Relaxed structures from a DFT study of these cases:
- an O vacancy with added 2 H near the interface of amorphous HfO2 on amorphous InGa3Zn2O8
- an O vacancy near the interface of amorphous HfO2 on amorphous InGa3Zn2O8

They can include metastable forms and reference structures, such as a clean host or a free molecule. Learned potentials proposed many of the starting structures, and made any amorphous part.

A periodic cell (Ga30H2Hf40In10O159Zn20, charge +1, net moment 1 μB), relaxed in HSE06:
261
Lattice="11 0 0 0 11 0 0 0 25.96" pbc="T T T"
O 6.187 8.425 0.005
Ga 0.796 4.891 0.134
O 0.587 1.362 0.359
Ga 1.755 9.371 0.513
O 4.227 0.026 0.669
Zn 4.684 1.939 0.805
O 4.426 5.802 0.77
O 0.402 8.146 0.842
O 10.195 5.874 0.929
O 3.383 8.506 0.955
In 9.725 2.439 1.087
O 7.625 9.998 1.262
O 1.74 5.593 1.629
Zn 7.252 0.862 1.713
O 7.104 5.819 1.658
Zn 7 7.995 1.75
In 9.697 9.827 1.754
O 1.066 10.422 1.887
Ga 1.406 1.315 2.081
O 3.124 2.127 2.102
Zn 5.603 4.627 2.105
Ga 4.481 9.841 2.085
Ga 0.418 6.817 2.24
O 6.031 2.597 2.282
O 0.549 3.068 2.325
O 8.921 7.799 2.31
O 9.29 0.859 2.479
Zn 2.482 3.943 2.538
Ga 8.787 5.697 2.5
In 3.396 6.827 2.522
O 8.972 3.776 2.672
O 5.182 8.134 2.889
O 5.707 0.054 3.046
O 1.604 7.891 3.17
O 4.092 4.901 3.355
Zn 4.579 1.726 3.466
O 3.21 10.136 3.475
O 10.5 5.866 3.562
Ga 1.293 9.678 3.633
Zn 7.577 2.881 3.714
Ga 10.841 4.057 3.734
O 10.33 9.605 3.876
O 1.1 0.805 4.003
O 8.004 6.141 4.233
H 3.649 9.911 4.315
In 10.014 0.735 4.534
O 1.786 4.098 4.548
In 9.064 7.935 4.469
Ga 6.716 10.767 4.549
Ga 5.592 8.031 4.713
O 7.188 9.012 4.678
O 3.168 6.757 4.887
O 7.959 1.121 4.958
O 6.426 3.717 4.973
O 10.288 2.908 5.054
Ga 3.377 4.983 5.146
O 3.854 1.946 5.192
In 1.855 2.172 5.4
Ga 7.093 5.286 5.548
O 1.535 9.359 5.64
O 4.28 9.023 5.728
O 5.809 6.606 5.811
H 1.853 10.188 6.021
O 5.923 0.297 6.114
Ga 2.756 7.954 6.129
Zn 5.12 2.935 6.239
O 9.726 7.75 6.413
O 10.416 0.142 6.498
O 3.967 4.475 6.828
Zn 10.805 9.254 6.831
Ga 7.526 1.119 6.884
Ga 10.351 3.338 6.85
O 8.013 5.037 7.133
Ga 4.733 10.3 7.071
O 0.995 2.538 7.222
O 10.59 5.068 7.347
O 9.06 2.258 7.647
O 6.358 2.376 7.613
Ga 9.178 6.453 7.627
Zn 5.791 7.357 7.553
O 2.069 7.502 7.742
O 5.893 9.229 7.97
O 8.133 10.806 8.103
Ga 9.924 0.404 8.313
Zn 0.944 5.913 8.334
O 7.623 7.322 8.433
In 7.728 3.624 8.728
O 0.097 9.864 8.658
Ga 4.175 4.737 8.764
Zn 1.738 2.602 8.911
O 4.564 6.66 8.915
Ga 7.551 9.178 8.868
Ga 3.238 10.704 8.957
O 3.743 2.91 9.139
O 10.271 6.817 9.233
Zn 5.45 1.896 9.261
O 5.993 4.609 9.526
Ga 2.885 7.437 9.477
O 2.413 5.471 9.586
O 1.985 0.745 9.779
O 3.522 9.122 9.928
Ga 10.768 8.647 9.995
O 9.908 1.028 10.102
O 4.605 0.452 10.228
O 7.107 2.09 10.233
In 6.38 6.561 10.247
O 8.988 9.209 10.213
O 8.897 4.138 10.463
O 6.5 8.803 10.498
O 1.337 7.755 10.597
O 1.244 3.105 10.714
Ga 9.599 5.848 10.717
Ga 4.977 9.742 10.916
Zn 0.545 0.3 10.98
Ga 8.306 0.925 11.029
In 3.215 2.015 11.145
O 8.173 6.771 11.301
Ga 1.909 4.807 11.373
Zn 7.392 3.5 11.703
O 3.607 4.021 11.659
O 0.032 5.227 11.685
Ga 8.014 8.765 11.739
O 5.141 6.71 11.937
O 0.158 9.56 11.858
In 10.393 3.051 12.022
O 7.659 10.677 12.209
O 8.465 2.051 12.541
Ga 4.758 5.063 12.547
Ga 1.169 7.993 12.479
O 0.177 1.219 12.726
O 4.909 9.586 12.67
O 2.163 6.274 12.811
O 3 0.949 12.879
O 6.259 4.131 13.018
O 1.354 3.638 13.331
Zn 5.832 7.986 13.322
O 10.667 7.331 13.402
O 7.718 8.257 13.445
Zn 10.467 10.437 13.431
Zn 3.482 10.185 13.68
O 9.773 4.127 13.812
Hf 0.311 5.444 13.856
O 2.193 8.6 14.006
Hf 7.455 0.742 14.104
Hf 1.673 1.863 14.098
O 4.315 5.218 14.385
Zn 9.019 7.419 14.578
O 5.789 1.993 14.726
Hf 3.207 6.899 14.719
O 9.011 10.67 14.705
O 4.954 7.886 15.028
O 0.608 10.784 15.036
Hf 5.735 3.978 15.068
O 8.52 2.098 15.348
O 6.18 10.587 15.327
O 1.695 5.648 15.367
O 3.121 2.438 15.486
O 7.336 5.013 15.607
O 10.102 5.911 15.594
O 3.304 10.58 15.558
O 0.491 2.167 15.738
Hf 9.142 4.058 15.796
Hf 10.009 0.84 16.092
Hf 4.652 0.952 16.122
O 7.978 7.845 16.188
Hf 1.585 9.437 16.179
Hf 6.2 8.828 16.469
O 2.722 7.672 16.599
O 0.006 8.077 16.697
O 10.97 4.087 17.044
Hf 1.869 2.981 17.13
O 5.424 3.963 17.067
Hf 0.679 6.163 17.064
O 10.155 10.362 17.478
O 5.972 1.206 17.625
O 5.508 7.168 17.603
O 8.47 4.262 17.729
Hf 9.156 8.477 17.746
Hf 6.868 5.59 17.823
O 9.564 1.814 17.867
O 3.523 1.857 17.875
O 4.958 9.701 17.933
O 7.517 9.678 17.918
O 2.162 10.064 17.912
O 2.177 4.822 18.003
Hf 3.697 8.064 18.442
O 1.093 1.78 18.542
O 8.255 6.831 18.704
Hf 5.28 2.824 18.808
Hf 10.079 3.634 18.897
O 10.764 5.758 18.908
O 1.672 7.513 18.999
Hf 10.066 0.396 19.239
Hf 6.406 10.926 19.21
Hf 2.677 0.502 19.303
O 6.148 4.709 19.47
O 3.835 6.408 19.649
O 10.14 8.441 19.552
O 6.912 2.082 19.805
Hf 1.776 5.619 19.911
O 4.624 0.939 19.989
O 3.272 9.4 20.097
O 8.351 10.808 20.107
O 0.779 10.785 20.162
O 0.746 3.891 20.319
O 8.902 4.517 20.303
O 9.903 2.058 20.42
O 4.183 3.449 20.429
Hf 9.451 6.514 20.449
Hf 0.975 8.776 20.496
O 6.122 9.762 20.921
O 2.365 1.585 21.127
Hf 7.537 3.325 21.239
Hf 4.706 5.333 21.186
O 0.392 6.802 21.269
O 8.05 7.712 21.333
Hf 0.567 2.274 21.505
O 2.641 5.63 21.747
Hf 8.075 9.659 21.795
Hf 4.364 9.063 21.867
O 10.234 9.512 21.931
Hf 4.197 2.016 21.985
O 6.592 4.946 22.012
O 5.257 7.2 21.991
O 2.253 8.467 22.149
O 6.192 2.182 22.499
O 9.09 5.768 22.518
O 4.222 10.981 22.535
O 8.665 2.813 22.867
O 4.183 3.976 22.893
Hf 7.181 6.728 22.942
O 0.475 3.475 23.102
Hf 1.588 6.803 23.058
O 0.403 0.957 23.227
O 7.062 8.777 23.43
O 8.617 10.784 23.494
Hf 10.624 10.18 23.728
Hf 9.659 4.34 23.779
O 3.15 1.732 24.048
O 0.292 8.238 23.975
O 4.211 8.929 24.022
Hf 7.092 2.256 24.37
O 3.032 6.376 24.417
O 0.236 5.819 24.483
O 5.701 6.001 24.468
Hf 3.885 10.862 24.544
O 6.043 0.367 24.72
Hf 1.245 2.203 24.652
Hf 4.085 4.528 24.75
O 8.335 6.803 24.762
O 7.996 4.024 24.933
O 1.885 10.317 24.931
Hf 7.422 9.944 25.097
O 5.424 3.095 25.39
Hf 10.118 7.384 25.368
Hf 4.544 7.471 25.392
O 10.618 3.52 25.503
O 2.279 3.858 25.473
O 9.541 9.46 25.483
Zn 7.164 5.532 25.748
O 8.152 1.446 25.941
